Relaxed structures: P63mc CdSe(0001)A on Fm-3m PbSe(111)

4 cells of CdSe(0001)A on 4 of PbSe(111), with [2-1-10] along [10-1]; the film is strained by +0.4% and +0.4% in the plane and −0.3% along its normal. The learned potential PET-MAD placed the film on the substrate, for up to three pairs of terminations. DFT then relaxed up to 6 Å on each side of the interface, with the rest of the substrate held and the rest of the film rigid, and the same atoms of each slab alone.

The interface (28 Cd, 28 Pb and 56 Se atoms), relaxed in r2SCAN+rVV10:
112
Lattice="-8.6904 0 0 4.3452 -7.5261 0 0 0 61.44" pbc="T T F"
Pb -0.105 -5.079 6.51
Pb -2.277 -1.316 6.51
Se 2.083 -6.323 7.886
Se -0.09 -2.56 7.886
Se -2.109 -6.227 8.004
Se -4.281 -2.464 8.004
Pb -2.231 -3.79 9.684
Pb -4.404 -0.027 9.684
Pb 2.162 -3.775 9.822
Pb -0.011 -0.012 9.822
Se -4.397 -5.048 11.51
Se -6.569 -1.284 11.51
Se 0.054 -4.984 11.578
Se -2.119 -1.221 11.578
Pb -2.173 -6.272 13.32
Pb 2.173 -6.272 13.32
Pb -4.345 -2.509 13.32
Pb 0 -2.509 13.32
Se -2.173 -3.763 15.094
Se 2.173 -3.763 15.094
Se -4.345 0 15.094
Se 0 0 15.094
Pb -4.345 -5.017 16.868
Pb 0 -5.017 16.868
Pb -6.518 -1.254 16.868
Pb -2.173 -1.254 16.868
Se -2.173 -6.272 18.642
Se 2.173 -6.272 18.642
Se -4.345 -2.509 18.642
Se 0 -2.509 18.642
Pb -2.173 -3.763 20.416
Pb 2.173 -3.763 20.416
Pb -4.345 0 20.416
Pb 0 0 20.416
Se -4.345 -5.017 22.19
Se 0 -5.017 22.19
Se -6.518 -1.254 22.19
Se -2.173 -1.254 22.19
Pb -2.173 -6.272 23.964
Pb 2.173 -6.272 23.964
Pb -4.345 -2.509 23.964
Pb 0 -2.509 23.964
Se 0 -7.522 25.742
Se -2.166 -3.767 25.742
Se -0.001 -0.001 25.7
Se 2.171 -3.765 25.754
Pb -4.37 -5.066 27.443
Pb -6.585 -1.232 27.448
Pb -2.171 -1.252 27.53
Pb 0.004 -5.015 27.658
Se -4.417 -2.547 29.14
Se 2.214 -6.265 29.294
Se 0.034 -2.493 29.296
Se -2.224 -6.298 29.383
Pb -2.324 -3.666 30.7
Pb -4.345 -0.165 30.695
Cd 2.612 -6.047 31.95
Cd 0.414 -2.234 31.949
Se -1.897 -1.094 32.692
Se 0.169 -4.919 32.761
Cd -2.251 -6.318 32.916
Se -4.18 -4.618 32.97
Se -6.083 -1.313 32.968
Cd -1.986 -1.153 35.309
Cd 0.21 -4.902 35.416
Cd -4.234 -4.895 35.62
Cd -6.35 -1.232 35.617
Se -1.993 -6.174 36.317
Se 2.31 -6.215 36.349
Se 0.12 -2.424 36.349
Se -4.105 -2.376 36.384
Cd -2.005 -6.168 38.999
Cd 2.341 -6.168 38.999
Cd -4.177 -2.405 38.999
Cd 0.168 -2.405 38.999
Se -4.177 -4.914 39.859
Se 0.168 -4.914 39.859
Se -6.35 -1.151 39.859
Se -2.005 -1.151 39.859
Cd -4.174 -4.914 42.516
Cd 0.171 -4.914 42.516
Cd -6.347 -1.151 42.516
Cd -2.001 -1.151 42.516
Se -2.001 -6.168 43.371
Se 2.344 -6.168 43.371
Se -4.174 -2.405 43.371
Se 0.171 -2.405 43.371
Cd -2.005 -6.168 46.028
Cd 2.341 -6.168 46.028
Cd -4.177 -2.405 46.028
Cd 0.168 -2.405 46.028
Se -4.177 -4.914 46.888
Se 0.168 -4.914 46.888
Se -6.35 -1.151 46.888
Se -2.005 -1.151 46.888
Cd -4.174 -4.914 49.544
Cd 0.171 -4.914 49.544
Cd -6.347 -1.151 49.544
Cd -2.001 -1.151 49.544
Se 2.344 -6.177 50.339
Se -4.166 -2.401 50.33
Se 0.163 -2.4 50.329
Se -2.003 -6.167 50.542
Cd 2.34 -6.369 52.967
Cd -3.991 -2.307 52.952
Cd -0.006 -2.306 52.95
Cd -2.013 -6.146 53.259
Se -4.277 -4.852 53.934
Se 0.259 -4.859 53.933
Se -6.343 -1.245 53.91
Se -1.999 -1.155 54.133
Cd -6.358 -3.634 54.946

The strained slab of P63mc CdSe(0001)A alone (28 Cd and 28 Se atoms), relaxed in r2SCAN+rVV10:
56
Lattice="-8.6904 0 0 4.3452 -7.5261 0 0 0 35.84" pbc="T T F"
Se -4.191 -4.667 6.848
Se -6.139 -1.27 6.844
Se -2.225 -1.257 6.846
Cd -2.174 -6.255 6.863
Cd 2.482 -6.246 6.866
Se 0.153 -4.902 6.883
Cd 0.159 -2.208 6.862
Cd -4.179 -4.86 9.486
Cd -6.303 -1.177 9.481
Cd -2.054 -1.175 9.484
Cd 0.165 -4.909 9.565
Se -2.026 -6.177 10.384
Se 2.354 -6.175 10.385
Se -4.18 -2.404 10.445
Se 0.164 -2.379 10.384
Cd -2.008 -6.167 13.046
Cd 2.337 -6.167 13.046
Cd -4.181 -2.404 13.046
Cd 0.164 -2.404 13.046
Se -4.181 -4.913 13.905
Se 0.164 -4.913 13.905
Se -6.353 -1.15 13.905
Se -2.008 -1.15 13.905
Cd -4.178 -4.913 16.562
Cd 0.168 -4.913 16.562
Cd -6.35 -1.15 16.562
Cd -2.005 -1.15 16.562
Se -2.005 -6.167 17.418
Se 2.34 -6.167 17.418
Se -4.177 -2.404 17.418
Se 0.168 -2.404 17.418
Cd -2.008 -6.167 20.075
Cd 2.337 -6.167 20.075
Cd -4.181 -2.404 20.075
Cd 0.164 -2.404 20.075
Se -4.181 -4.913 20.934
Se 0.164 -4.913 20.934
Se -6.353 -1.15 20.934
Se -2.008 -1.15 20.934
Cd -4.178 -4.913 23.591
Cd 0.168 -4.913 23.591
Cd -6.35 -1.15 23.591
Cd -2.005 -1.15 23.591
Se 2.341 -6.177 24.385
Se -4.17 -2.401 24.376
Se 0.16 -2.4 24.375
Se -2.007 -6.166 24.588
Cd 2.336 -6.369 27.014
Cd -3.995 -2.306 26.998
Cd -0.01 -2.306 26.997
Cd -2.016 -6.145 27.305
Se -4.281 -4.851 27.98
Se 0.255 -4.858 27.98
Se -6.346 -1.245 27.957
Se -2.002 -1.155 28.18
Cd -6.361 -3.634 28.992

The interface (28 Cd, 28 Pb and 56 Se atoms), relaxed in r2SCAN+rVV10:
112
Lattice="-8.6904 0 0 4.3452 -7.5261 0 0 0 64" pbc="T T F"
Pb -0.105 -5.079 7.042
Pb -2.277 -1.316 7.042
Se 2.083 -6.323 8.418
Se -0.09 -2.56 8.418
Se -2.109 -6.227 8.536
Se -4.281 -2.464 8.536
Pb -2.231 -3.79 10.216
Pb -4.404 -0.027 10.216
Pb 2.162 -3.775 10.354
Pb -0.011 -0.012 10.354
Se -4.397 -5.048 12.042
Se -6.569 -1.284 12.042
Se 0.054 -4.984 12.11
Se -2.119 -1.221 12.11
Pb -2.173 -6.272 13.852
Pb 2.173 -6.272 13.852
Pb -4.345 -2.509 13.852
Pb 0 -2.509 13.852
Se -2.173 -3.763 15.626
Se 2.173 -3.763 15.626
Se -4.345 0 15.626
Se 0 0 15.626
Pb -4.345 -5.017 17.4
Pb 0 -5.017 17.4
Pb -6.518 -1.254 17.4
Pb -2.173 -1.254 17.4
Se -2.173 -6.272 19.174
Se 2.173 -6.272 19.174
Se -4.345 -2.509 19.174
Se 0 -2.509 19.174
Pb -2.173 -3.763 20.948
Pb 2.173 -3.763 20.948
Pb -4.345 0 20.948
Pb 0 0 20.948
Se -4.345 -5.017 22.722
Se 0 -5.017 22.722
Se -6.518 -1.254 22.722
Se -2.173 -1.254 22.722
Pb -2.173 -6.272 24.496
Pb 2.173 -6.272 24.496
Pb -4.345 -2.509 24.496
Pb 0 -2.509 24.496
Se -2.217 -3.781 26.244
Se -4.381 -0.042 26.242
Se -4.311 -7.498 26.334
Se -6.484 -3.746 26.282
Pb -4.305 -4.995 27.988
Pb -6.496 -1.188 28.005
Pb 0.048 -4.995 28.127
Pb -2.099 -1.206 28.155
Se 2.139 -6.264 29.799
Se -0.008 -2.569 29.785
Se -2.117 -6.246 29.888
Se -4.289 -2.455 30.007
Pb 0.152 -7.443 31.277
Pb -2.045 -3.62 31.288
Se -1.126 -0.727 32.705
Cd 1.681 -6.999 34.398
Cd -0.774 -2.656 34.431
Cd -2.619 -6.597 35.182
Se -0.364 -5.307 35.339
Cd -5.043 -3.004 35.563
Se -4.979 -5.565 35.652
Se -7.213 -1.635 35.667
Se -2.867 -1.737 35.86
Cd -0.533 -5.417 38.123
Cd -4.918 -5.46 38.32
Cd -7.107 -1.665 38.331
Cd -2.727 -1.665 38.443
Se -2.743 -6.689 39.165
Se 1.603 -6.689 39.165
Se -4.915 -2.926 39.165
Se -0.57 -2.926 39.165
Cd -2.746 -6.689 41.821
Cd 1.599 -6.689 41.821
Cd -4.919 -2.926 41.821
Cd -0.573 -2.926 41.821
Se -4.919 -5.435 42.681
Se -0.573 -5.435 42.681
Se -7.091 -1.672 42.681
Se -2.746 -1.672 42.681
Cd -4.915 -5.435 45.338
Cd -0.57 -5.435 45.338
Cd -7.088 -1.672 45.338
Cd -2.743 -1.672 45.338
Se -2.743 -6.689 46.194
Se 1.603 -6.689 46.194
Se -4.915 -2.926 46.194
Se -0.57 -2.926 46.194
Cd -2.746 -6.689 48.85
Cd 1.599 -6.689 48.85
Cd -4.919 -2.926 48.85
Cd -0.573 -2.926 48.85
Se -4.919 -5.435 49.71
Se -0.573 -5.435 49.71
Se -7.091 -1.672 49.71
Se -2.746 -1.672 49.71
Cd -4.911 -5.431 52.359
Cd -0.574 -5.433 52.36
Cd -7.089 -1.663 52.36
Cd -2.742 -1.669 52.367
Se -2.744 -6.685 53.171
Se 1.603 -6.686 53.233
Se -4.916 -2.921 53.239
Se -0.571 -2.923 53.239
Cd -2.742 -6.678 55.831
Cd 1.603 -6.175 55.824
Cd -5.36 -3.176 55.834
Cd -0.127 -3.174 55.831
Se -4.863 -5.463 56.902
Se -0.622 -5.46 56.9
Se -7.09 -1.599 56.899

The strained slab of P63mc CdSe(0001)A alone (28 Cd and 28 Se atoms), relaxed in r2SCAN+rVV10:
56
Lattice="-8.6904 0 0 4.3452 -7.5261 0 0 0 38.4" pbc="T T F"
Se -1.266 -0.811 7.073
Cd 1.681 -7.059 8.807
Cd -0.854 -2.659 8.809
Cd -2.64 -6.619 9.681
Se -0.383 -5.329 9.75
Cd -5.077 -3.009 10.022
Se -5.009 -5.577 10.073
Se -7.266 -1.665 10.082
Se -2.897 -1.758 10.321
Cd -0.549 -5.429 12.52
Cd -4.942 -5.477 12.732
Cd -7.133 -1.682 12.738
Cd -2.748 -1.681 12.886
Se -2.766 -6.706 13.588
Se 1.58 -6.706 13.588
Se -4.938 -2.943 13.588
Se -0.593 -2.943 13.588
Cd -2.769 -6.706 16.245
Cd 1.576 -6.706 16.245
Cd -4.942 -2.943 16.245
Cd -0.596 -2.943 16.245
Se -4.942 -5.452 17.104
Se -0.596 -5.452 17.104
Se -7.114 -1.689 17.104
Se -2.769 -1.689 17.104
Cd -4.938 -5.452 19.761
Cd -0.593 -5.452 19.761
Cd -7.111 -1.689 19.761
Cd -2.766 -1.689 19.761
Se -2.766 -6.706 20.617
Se 1.58 -6.706 20.617
Se -4.938 -2.943 20.617
Se -0.593 -2.943 20.617
Cd -2.769 -6.706 23.273
Cd 1.576 -6.706 23.273
Cd -4.942 -2.943 23.273
Cd -0.596 -2.943 23.273
Se -4.942 -5.452 24.133
Se -0.596 -5.452 24.133
Se -7.114 -1.689 24.133
Se -2.769 -1.689 24.133
Cd -4.934 -5.448 26.783
Cd -0.597 -5.45 26.783
Cd -7.112 -1.68 26.783
Cd -2.766 -1.686 26.791
Se -2.767 -6.701 27.595
Se 1.58 -6.703 27.657
Se -4.939 -2.938 27.662
Se -0.594 -2.939 27.662
Cd 1.579 -6.192 30.248
Cd -2.765 -6.695 30.254
Cd -5.383 -3.192 30.257
Cd -0.15 -3.191 30.255
Se -4.886 -5.479 31.325
Se -0.645 -5.476 31.323
Se -7.113 -1.616 31.323
